Relaxed structures: I41/amd YSi2(001) on Fm-3m ScN(100)

5 cells of YSi2(001) on 8 of ScN(100), with [120] along [001]; the film is strained by +1.9% and +1.9% in the plane and −2.9% along its normal. The learned potential PET-MAD placed the film on the substrate, for up to three pairs of terminations. DFT then relaxed up to 6 Å on each side of the interface, with the rest of the substrate held and the rest of the film rigid, and the same atoms of each slab alone.

The interface (80 N, 80 Sc, 40 Si and 20 Y atoms), relaxed in r2SCAN+rVV10:
220
Lattice="6.3688 6.3688 0 -6.3688 6.3688 0 0 0 50.4" pbc="T T F"
N -3.184 3.183 7.611
N 0 3.183 7.611
Sc -1.592 4.775 7.639
Sc 1.592 4.775 7.639
N -3.184 6.367 7.611
N 0 6.367 7.611
N 3.185 6.367 7.611
Sc -4.777 7.96 7.639
Sc -1.592 7.96 7.639
Sc 1.592 7.96 7.639
Sc 4.777 7.96 7.639
N -3.184 9.552 7.611
N 0 9.552 7.611
Sc -1.592 11.144 7.639
Sc 1.592 11.144 7.639
N 0 12.736 7.611
N 1.591 1.591 9.796
Sc -3.182 3.185 9.812
Sc 0.003 3.185 9.812
N -1.594 4.775 9.796
N 1.591 4.775 9.796
N 4.775 4.775 9.796
Sc -6.366 6.369 9.812
Sc -3.182 6.369 9.812
Sc 0.003 6.369 9.812
Sc 3.187 6.369 9.812
N -1.594 7.96 9.796
N 1.591 7.96 9.796
N 4.775 7.96 9.796
Sc -3.182 9.553 9.812
Sc 0.003 9.553 9.812
N 1.591 11.144 9.796
N 0 0 12.031
Sc -1.592 1.592 12.031
Sc 1.592 1.592 12.031
N -3.184 3.184 12.031
N 0 3.184 12.031
N 3.184 3.184 12.031
Sc -4.777 4.777 12.031
Sc -1.592 4.777 12.031
Sc 1.592 4.777 12.031
Sc 4.777 4.777 12.031
N -3.184 6.369 12.031
N 0 6.369 12.031
N 3.184 6.369 12.031
Sc -1.592 7.961 12.031
Sc 1.592 7.961 12.031
N 0 9.553 12.031
Sc 0 0 14.283
N -1.592 1.592 14.283
N 1.592 1.592 14.283
Sc -3.184 3.184 14.283
Sc 0 3.184 14.283
Sc 3.184 3.184 14.283
N -4.777 4.777 14.283
N -1.592 4.777 14.283
N 1.592 4.777 14.283
N 4.777 4.777 14.283
Sc -3.184 6.369 14.283
Sc 0 6.369 14.283
Sc 3.184 6.369 14.283
N -1.592 7.961 14.283
N 1.592 7.961 14.283
Sc 0 9.553 14.283
N 0 0 16.534
Sc -1.592 1.592 16.534
Sc 1.592 1.592 16.534
N -3.184 3.184 16.534
N 0 3.184 16.534
N 3.184 3.184 16.534
Sc -4.777 4.777 16.534
Sc -1.592 4.777 16.534
Sc 1.592 4.777 16.534
Sc 4.777 4.777 16.534
N -3.184 6.369 16.534
N 0 6.369 16.534
N 3.184 6.369 16.534
Sc -1.592 7.961 16.534
Sc 1.592 7.961 16.534
N 0 9.553 16.534
Sc 0 0 18.786
N -1.592 1.592 18.786
N 1.592 1.592 18.786
Sc -3.184 3.184 18.786
Sc 0 3.184 18.786
Sc 3.184 3.184 18.786
N -4.777 4.777 18.786
N -1.592 4.777 18.786
N 1.592 4.777 18.786
N 4.777 4.777 18.786
Sc -3.184 6.369 18.786
Sc 0 6.369 18.786
Sc 3.184 6.369 18.786
N -1.592 7.961 18.786
N 1.592 7.961 18.786
Sc 0 9.553 18.786
N 0 0 21.038
Sc -1.592 1.592 21.038
Sc 1.592 1.592 21.038
N -3.184 3.184 21.038
N 0 3.184 21.038
N 3.184 3.184 21.038
Sc -4.777 4.777 21.038
Sc -1.592 4.777 21.038
Sc 1.592 4.777 21.038
Sc 4.777 4.777 21.038
N -3.184 6.369 21.038
N 0 6.369 21.038
N 3.184 6.369 21.038
Sc -1.592 7.961 21.038
Sc 1.592 7.961 21.038
N 0 9.553 21.038
N 1.59 1.596 23.279
Sc -3.184 3.188 23.263
Sc 0.004 3.186 23.269
Sc 3.179 3.185 23.277
N -4.777 4.784 23.284
N -1.595 4.785 23.271
N 1.589 4.774 23.289
N 4.771 4.774 23.279
Sc -3.187 6.379 23.266
Sc -0.001 6.37 23.269
Sc 3.184 6.362 23.266
Sc 6.366 6.369 23.27
N -1.599 7.963 23.29
N 1.59 7.959 23.255
N 4.777 7.958 23.265
Sc -0.005 9.556 23.268
Sc 1.574 1.59 25.521
N -3.184 3.204 25.494
N -0.002 3.194 25.532
N 3.174 3.185 25.549
Sc -4.773 4.789 25.483
Sc -1.593 4.786 25.493
Sc 1.591 4.788 25.519
Sc 4.763 4.771 25.519
N -0.002 6.368 25.531
N 3.177 6.356 25.528
Sc -1.592 7.971 25.511
Sc 1.606 7.952 25.474
Sc 4.765 7.958 25.482
N 0.006 9.565 25.506
N 0.003 12.724 25.53
N -3.196 6.377 25.562
N 1.598 7.95 27.603
N 4.765 7.953 27.622
N 1.565 1.616 27.71
Sc -3.15 3.205 27.715
Sc -0.116 3.185 27.713
Sc 3.137 3.172 27.74
N -1.606 4.794 27.691
N 4.746 4.752 27.73
Sc -3.184 6.31 27.739
Sc 0.001 6.382 27.746
Sc 6.3 6.373 27.73
N -1.593 7.968 27.727
Sc 0.18 9.529 27.659
N 1.581 4.775 27.802
Sc 3.164 6.503 27.78
N -4.748 4.774 27.853
Si 1.304 1.47 29.522
Si -1.388 8.315 29.482
Si -1.428 10.769 29.494
Si 1.573 4.861 29.654
Si 3.082 8.744 30.332
Y -4.894 4.93 30.608
Y -0.712 3.599 31.317
Y 0.6 7.433 31.383
Y 4.207 6.277 31.486
Y -3.316 8.842 31.492
Si 0.539 1.049 32.239
Si -2.112 6.115 32.204
Si -0.751 10.053 32.269
Si 1.755 4.938 32.403
Si 3.08 8.842 32.576
Si -0.194 5.571 33.538
Si -3.971 6.738 33.529
Si -1.29 1.744 33.587
Si 3.717 4.335 33.585
Si 1.088 9.463 33.585
Y 1.172 3.011 34.743
Y -1.433 8.095 34.693
Y -0.126 11.932 34.743
Y -2.66 4.323 34.774
Y 2.399 6.84 34.78
Si -1.402 1.748 35.882
Si 3.693 4.296 35.882
Si -0.128 5.569 35.882
Si -3.95 6.843 35.882
Si 1.145 9.391 35.882
Si -0.762 3.659 37.066
Si -4.583 4.933 37.066
Si 4.333 6.206 37.066
Si 0.512 7.48 37.066
Si -3.309 8.754 37.066
Y 0.512 1.11 38.18
Y 1.785 4.931 38.18
Y -2.036 6.205 38.18
Y 3.059 8.752 38.18
Y -0.762 10.026 38.18
Si -0.764 3.656 39.357
Si -4.585 4.93 39.357
Si 4.331 6.204 39.357
Si 0.51 7.478 39.357
Si -3.311 8.752 39.357
Si 1.147 3.026 40.562
Si -2.674 4.299 40.562
Si 2.421 6.847 40.562
Si -1.401 8.121 40.562
Si -0.127 11.942 40.562
Y -1.407 1.75 41.767
Y 3.688 4.298 41.767
Y -0.133 5.571 41.767
Y -3.954 6.845 41.767
Y 1.141 9.393 41.767
Si 1.136 3.023 42.839
Si -2.685 4.297 42.839
Si 2.41 6.844 42.839
Si -1.411 8.118 42.839
Si -0.137 11.939 42.839

The strained slab of I41/amd YSi2(001) alone (40 Si and 20 Y atoms), relaxed in r2SCAN+rVV10:
60
Lattice="6.3688 6.3688 0 -6.3688 6.3688 0 0 0 25.92" pbc="T T F"
Si 0.477 1.131 6.641
Si 1.751 4.952 6.641
Si -2.07 6.226 6.641
Si 3.025 8.774 6.641
Si -0.797 10.047 6.641
Y -0.796 3.679 7.736
Y -4.617 4.953 7.736
Y 4.299 6.226 7.736
Y 0.478 7.5 7.736
Y -3.343 8.774 7.737
Si 0.48 1.132 8.902
Si 1.753 4.953 8.902
Si -2.068 6.227 8.902
Si 3.027 8.775 8.902
Si -0.794 10.048 8.902
Si -1.432 1.766 10.089
Si 3.663 4.314 10.089
Si -0.158 5.588 10.089
Si -3.979 6.861 10.089
Si 1.116 9.409 10.089
Y 1.116 3.041 11.259
Y -2.705 4.315 11.259
Y 2.389 6.862 11.259
Y -1.432 8.136 11.259
Y -0.158 11.957 11.259
Si -1.431 1.767 12.366
Si 3.664 4.315 12.366
Si -0.158 5.589 12.366
Si -3.979 6.862 12.366
Si 1.116 9.41 12.366
Si -0.791 3.678 13.55
Si -4.613 4.952 13.55
Si 4.304 6.226 13.55
Si 0.482 7.499 13.55
Si -3.339 8.773 13.55
Y 0.482 1.129 14.663
Y 1.756 4.951 14.663
Y -2.065 6.224 14.663
Y 3.03 8.772 14.663
Y -0.792 10.046 14.663
Si -0.794 3.676 15.84
Si -4.615 4.95 15.84
Si 4.301 6.223 15.84
Si 0.48 7.497 15.84
Si -3.341 8.771 15.84
Si 1.117 3.045 17.045
Si -2.704 4.319 17.045
Si 2.391 6.866 17.045
Si -1.43 8.14 17.045
Si -0.156 11.961 17.045
Y -1.436 1.77 18.251
Y 3.659 4.317 18.251
Y -0.162 5.591 18.251
Y -3.984 6.864 18.251
Y 1.111 9.412 18.251
Si 1.107 3.042 19.323
Si -2.715 4.316 19.323
Si 2.381 6.864 19.323
Si -1.441 8.137 19.323
Si -0.167 11.959 19.323
